Relaxed structures: Pd13Al9

In Pd13Al9, one Pd atom in 26 (site 1 of 4) was replaced by Co, Pt or Au. All runs used one cell of 44 atoms, in which the atoms and the lattice relaxed.

Pd13Al9 (P-3m1), relaxed in r2SCAN+rVV10:
{"group": "P-3m1", "cell": {"a": 8.337, "c": 5.383}, "sites": [["Al", "1b", 0, 0, 0.5], ["Al", "2d", "1/3", "2/3", 0.2444], ["Al", "6i", 0.1916, 0.3832, 0.763], ["Pd", "1a", 0, 0, 0], ["Pd", "3e", 0, 0.5, 0], ["Pd", "3f", 0, 0.5, 0.5], ["Pd", "6i", 0.1582, 0.3164, 0.2698]]}

Pd13Al9 (P-3m1), relaxed in HISS:
{"group": "P-3m1", "cell": {"a": 8.327, "c": 5.413}, "sites": [["Al", "1b", 0, 0, 0.5], ["Al", "2d", "1/3", "2/3", 0.2492], ["Al", "6i", 0.1924, 0.3848, 0.7639], ["Pd", "1a", 0, 0, 0], ["Pd", "3e", 0, 0.5, 0], ["Pd", "3f", 0, 0.5, 0.5], ["Pd", "6i", 0.1572, 0.3144, 0.2722]]}

Co substituting for Pd (site 1 of 4) in Pd13Al9 (P-3m1), 1 in 26, spin-polarized, relaxed in r2SCAN:
{"group": "P-3m1", "cell": {"a": 8.332, "c": 10.81}, "sites": [["Al", "2c", 0, 0, 0.2526], ["Al", "2d", "1/3", "2/3", 0.1192], ["Al", "2d", "1/3", "2/3", 0.6231], ["Al", "6i", 0.1905, 0.3811, 0.3816], ["Al", "6i", 0.1986, 0.3973, 0.8765], ["Co", "1a", 0, 0, 0], ["Pd", "1b", 0, 0, 0.5], ["Pd", "3e", 0, 0.5, 0], ["Pd", "3f", 0, 0.5, 0.5], ["Pd", "6i", 0.0126, 0.5063, 0.2495], ["Pd", "6i", 0.1521, 0.3042, 0.1266], ["Pd", "6i", 0.1595, 0.319, 0.6355]]}

Co substituting for Pd (site 1 of 4) in Pd13Al9 (P-3m1), 1 in 26, spin-polarized, relaxed in PBEsol:
{"group": "P-3m1", "cell": {"a": 8.307, "c": 10.737}, "sites": [["Al", "2c", 0, 0, 0.248], ["Al", "2d", "1/3", "2/3", 0.125], ["Al", "2d", "1/3", "2/3", 0.6261], ["Al", "6i", 0.1915, 0.383, 0.3805], ["Al", "6i", 0.1954, 0.3907, 0.8779], ["Co", "1a", 0, 0, 0], ["Pd", "1b", 0, 0, 0.5], ["Pd", "3e", 0, 0.5, 0], ["Pd", "3f", 0, 0.5, 0.5], ["Pd", "6i", 0.0076, 0.5038, 0.2495], ["Pd", "6i", 0.1546, 0.3092, 0.1261], ["Pd", "6i", 0.159, 0.3179, 0.6345]]}

Co substituting for Pd (site 1 of 4) in Pd13Al9 (P-3m1), 1 in 26, spin-polarized, relaxed in r2SCAN+rVV10:
{"group": "P-3m1", "cell": {"a": 8.309, "c": 10.774}, "sites": [["Al", "2c", 0, 0, 0.2524], ["Al", "2d", "1/3", "2/3", 0.1195], ["Al", "2d", "1/3", "2/3", 0.624], ["Al", "6i", 0.1909, 0.3818, 0.3815], ["Al", "6i", 0.1991, 0.3983, 0.8764], ["Co", "1a", 0, 0, 0], ["Pd", "1b", 0, 0, 0.5], ["Pd", "3e", 0, 0.5, 0], ["Pd", "3f", 0, 0.5, 0.5], ["Pd", "6i", 0.0127, 0.5064, 0.2495], ["Pd", "6i", 0.152, 0.304, 0.1263], ["Pd", "6i", 0.1593, 0.3187, 0.6354]]}

Co substituting for Pd (site 1 of 4) in Pd13Al9 (P-3m1), 1 in 26, spin-polarized, relaxed in HISS:
{"group": "P-3m1", "cell": {"a": 8.298, "c": 10.848}, "sites": [["Al", "2c", 0, 0, 0.2541], ["Al", "2d", "1/3", "2/3", 0.1201], ["Al", "2d", "1/3", "2/3", 0.6245], ["Al", "6i", 0.1918, 0.3837, 0.3821], ["Al", "6i", 0.1995, 0.3991, 0.8767], ["Co", "1a", 0, 0, 0], ["Pd", "1b", 0, 0, 0.5], ["Pd", "3e", 0, 0.5, 0], ["Pd", "3f", 0, 0.5, 0.5], ["Pd", "6i", 0.0129, 0.5065, 0.2496], ["Pd", "6i", 0.151, 0.3021, 0.1285], ["Pd", "6i", 0.1587, 0.3174, 0.6361]]}

Co substituting for Pd (site 1 of 4) in Pd13Al9 (P-3m1), 1 in 26, spin-polarized, relaxed in HSE06:
{"group": "P-3m1", "cell": {"a": 8.318, "c": 10.848}, "sites": [["Al", "2c", 0, 0, 0.2538], ["Al", "2d", "1/3", "2/3", 0.1208], ["Al", "2d", "1/3", "2/3", 0.6237], ["Al", "6i", 0.1917, 0.3834, 0.382], ["Al", "6i", 0.1991, 0.3982, 0.8767], ["Co", "1a", 0, 0, 0], ["Pd", "1b", 0, 0, 0.5], ["Pd", "3e", 0, 0.5, 0], ["Pd", "3f", 0, 0.5, 0.5], ["Pd", "6i", 0.0123, 0.5061, 0.2495], ["Pd", "6i", 0.1516, 0.3032, 0.1279], ["Pd", "6i", 0.159, 0.318, 0.6358]]}

Pt substituting for Pd (site 1 of 4) in Pd13Al9 (P-3m1), 1 in 26, relaxed in r2SCAN:
{"group": "P-3m1", "cell": {"a": 8.369, "c": 10.792}, "sites": [["Al", "2c", 0, 0, 0.2484], ["Al", "2d", "1/3", "2/3", 0.1221], ["Al", "2d", "1/3", "2/3", 0.6218], ["Al", "6i", 0.1891, 0.3782, 0.8833], ["Al", "6i", 0.1913, 0.3826, 0.3818], ["Pd", "1b", 0, 0, 0.5], ["Pd", "3e", 0, 0.5, 0], ["Pd", "3f", 0, 0.5, 0.5], ["Pd", "6i", 0.0024, 0.5012, 0.75], ["Pd", "6i", 0.1579, 0.3158, 0.6355], ["Pd", "6i", 0.1597, 0.3193, 0.1364], ["Pt", "1a", 0, 0, 0]]}

Pt substituting for Pd (site 1 of 4) in Pd13Al9 (P-3m1), 1 in 26, relaxed in PBEsol:
{"group": "P-3m1", "cell": {"a": 8.337, "c": 10.74}, "sites": [["Al", "2c", 0, 0, 0.249], ["Al", "2d", "1/3", "2/3", 0.126], ["Al", "2d", "1/3", "2/3", 0.6256], ["Al", "6i", 0.1906, 0.3812, 0.8824], ["Al", "6i", 0.1921, 0.3842, 0.3814], ["Pd", "1b", 0, 0, 0.5], ["Pd", "3e", 0, 0.5, 0], ["Pd", "3f", 0, 0.5, 0.5], ["Pd", "6i", 0.0017, 0.5009, 0.7499], ["Pd", "6i", 0.1583, 0.3165, 0.6343], ["Pd", "6i", 0.1595, 0.3191, 0.1353], ["Pt", "1a", 0, 0, 0]]}

Pt substituting for Pd (site 1 of 4) in Pd13Al9 (P-3m1), 1 in 26, relaxed in r2SCAN+rVV10:
{"group": "P-3m1", "cell": {"a": 8.344, "c": 10.758}, "sites": [["Al", "2c", 0, 0, 0.2485], ["Al", "2d", "1/3", "2/3", 0.1226], ["Al", "2d", "1/3", "2/3", 0.6222], ["Al", "6i", 0.1896, 0.3792, 0.8831], ["Al", "6i", 0.1918, 0.3835, 0.3817], ["Pd", "1b", 0, 0, 0.5], ["Pd", "3e", 0, 0.5, 0], ["Pd", "3f", 0, 0.5, 0.5], ["Pd", "6i", 0.0025, 0.5012, 0.75], ["Pd", "6i", 0.1578, 0.3157, 0.6352], ["Pd", "6i", 0.1596, 0.3191, 0.1363], ["Pt", "1a", 0, 0, 0]]}

Pt substituting for Pd (site 1 of 4) in Pd13Al9 (P-3m1), 1 in 26, relaxed in HISS:
{"group": "P-3m1", "cell": {"a": 8.334, "c": 10.815}, "sites": [["Al", "2c", 0, 0, 0.2478], ["Al", "2d", "1/3", "2/3", 0.126], ["Al", "2d", "1/3", "2/3", 0.6252], ["Al", "6i", 0.1902, 0.3804, 0.8837], ["Al", "6i", 0.1927, 0.3854, 0.3817], ["Pd", "1b", 0, 0, 0.5], ["Pd", "3e", 0, 0.5, 0], ["Pd", "3f", 0, 0.5, 0.5], ["Pd", "6i", 0.0028, 0.5014, 0.75], ["Pd", "6i", 0.1567, 0.3134, 0.6363], ["Pd", "6i", 0.1586, 0.3173, 0.1369], ["Pt", "1a", 0, 0, 0]]}

Pt substituting for Pd (site 1 of 4) in Pd13Al9 (P-3m1), 1 in 26, relaxed in HSE06:
{"group": "P-3m1", "cell": {"a": 8.352, "c": 10.82}, "sites": [["Al", "2c", 0, 0, 0.2482], ["Al", "2d", "1/3", "2/3", 0.126], ["Al", "2d", "1/3", "2/3", 0.6254], ["Al", "6i", 0.1904, 0.3809, 0.8833], ["Al", "6i", 0.1925, 0.385, 0.3816], ["Pd", "1b", 0, 0, 0.5], ["Pd", "3e", 0, 0.5, 0], ["Pd", "3f", 0, 0.5, 0.5], ["Pd", "6i", 0.0024, 0.5012, 0.75], ["Pd", "6i", 0.1572, 0.3143, 0.6357], ["Pd", "6i", 0.1589, 0.3178, 0.1364], ["Pt", "1a", 0, 0, 0]]}

Au substituting for Pd (site 1 of 4) in Pd13Al9 (P-3m1), 1 in 26, relaxed in r2SCAN:
{"group": "P-3m1", "cell": {"a": 8.364, "c": 10.826}, "sites": [["Al", "2c", 0, 0, 0.2551], ["Al", "2d", "1/3", "2/3", 0.12], ["Al", "2d", "1/3", "2/3", 0.6202], ["Al", "6i", 0.1909, 0.3819, 0.3823], ["Al", "6i", 0.1965, 0.393, 0.8783], ["Au", "1a", 0, 0, 0], ["Pd", "1b", 0, 0, 0.5], ["Pd", "3e", 0, 0.5, 0], ["Pd", "3f", 0, 0.5, 0.5], ["Pd", "6i", 0.0036, 0.5018, 0.2503], ["Pd", "6i", 0.1572, 0.3143, 0.1353], ["Pd", "6i", 0.1589, 0.3178, 0.635]]}

Au substituting for Pd (site 1 of 4) in Pd13Al9 (P-3m1), 1 in 26, relaxed in PBEsol:
{"group": "P-3m1", "cell": {"a": 8.334, "c": 10.767}, "sites": [["Al", "2c", 0, 0, 0.2549], ["Al", "2d", "1/3", "2/3", 0.1241], ["Al", "2d", "1/3", "2/3", 0.6234], ["Al", "6i", 0.1919, 0.3839, 0.3819], ["Al", "6i", 0.1966, 0.3933, 0.8785], ["Au", "1a", 0, 0, 0], ["Pd", "1b", 0, 0, 0.5], ["Pd", "3e", 0, 0.5, 0], ["Pd", "3f", 0, 0.5, 0.5], ["Pd", "6i", 0.0029, 0.5014, 0.2503], ["Pd", "6i", 0.1576, 0.3151, 0.1343], ["Pd", "6i", 0.159, 0.3179, 0.6341]]}

Au substituting for Pd (site 1 of 4) in Pd13Al9 (P-3m1), 1 in 26, relaxed in r2SCAN+rVV10:
{"group": "P-3m1", "cell": {"a": 8.339, "c": 10.79}, "sites": [["Al", "2c", 0, 0, 0.2549], ["Al", "2d", "1/3", "2/3", 0.1207], ["Al", "2d", "1/3", "2/3", 0.621], ["Al", "6i", 0.1915, 0.383, 0.3821], ["Al", "6i", 0.1968, 0.3935, 0.8784], ["Au", "1a", 0, 0, 0], ["Pd", "1b", 0, 0, 0.5], ["Pd", "3e", 0, 0.5, 0], ["Pd", "3f", 0, 0.5, 0.5], ["Pd", "6i", 0.0031, 0.5016, 0.2503], ["Pd", "6i", 0.1572, 0.3143, 0.1351], ["Pd", "6i", 0.1587, 0.3174, 0.6348]]}

Au substituting for Pd (site 1 of 4) in Pd13Al9 (P-3m1), 1 in 26, relaxed in HISS:
{"group": "P-3m1", "cell": {"a": 8.329, "c": 10.853}, "sites": [["Al", "2c", 0, 0, 0.2556], ["Al", "2d", "1/3", "2/3", 0.1226], ["Al", "2d", "1/3", "2/3", 0.6221], ["Al", "6i", 0.1921, 0.3842, 0.3826], ["Al", "6i", 0.1972, 0.3945, 0.8785], ["Au", "1a", 0, 0, 0], ["Pd", "1b", 0, 0, 0.5], ["Pd", "3e", 0, 0.5, 0], ["Pd", "3f", 0, 0.5, 0.5], ["Pd", "6i", 0.0037, 0.5019, 0.2503], ["Pd", "6i", 0.156, 0.312, 0.1363], ["Pd", "6i", 0.158, 0.316, 0.6357]]}

Au substituting for Pd (site 1 of 4) in Pd13Al9 (P-3m1), 1 in 26, relaxed in HSE06:
{"group": "P-3m1", "cell": {"a": 8.348, "c": 10.856}, "sites": [["Al", "2c", 0, 0, 0.2557], ["Al", "2d", "1/3", "2/3", 0.1231], ["Al", "2d", "1/3", "2/3", 0.6223], ["Al", "6i", 0.192, 0.3841, 0.3824], ["Al", "6i", 0.1972, 0.3944, 0.8784], ["Au", "1a", 0, 0, 0], ["Pd", "1b", 0, 0, 0.5], ["Pd", "3e", 0, 0.5, 0], ["Pd", "3f", 0, 0.5, 0.5], ["Pd", "6i", 0.0037, 0.5018, 0.2503], ["Pd", "6i", 0.1564, 0.3128, 0.1357], ["Pd", "6i", 0.1583, 0.3167, 0.6352]]}
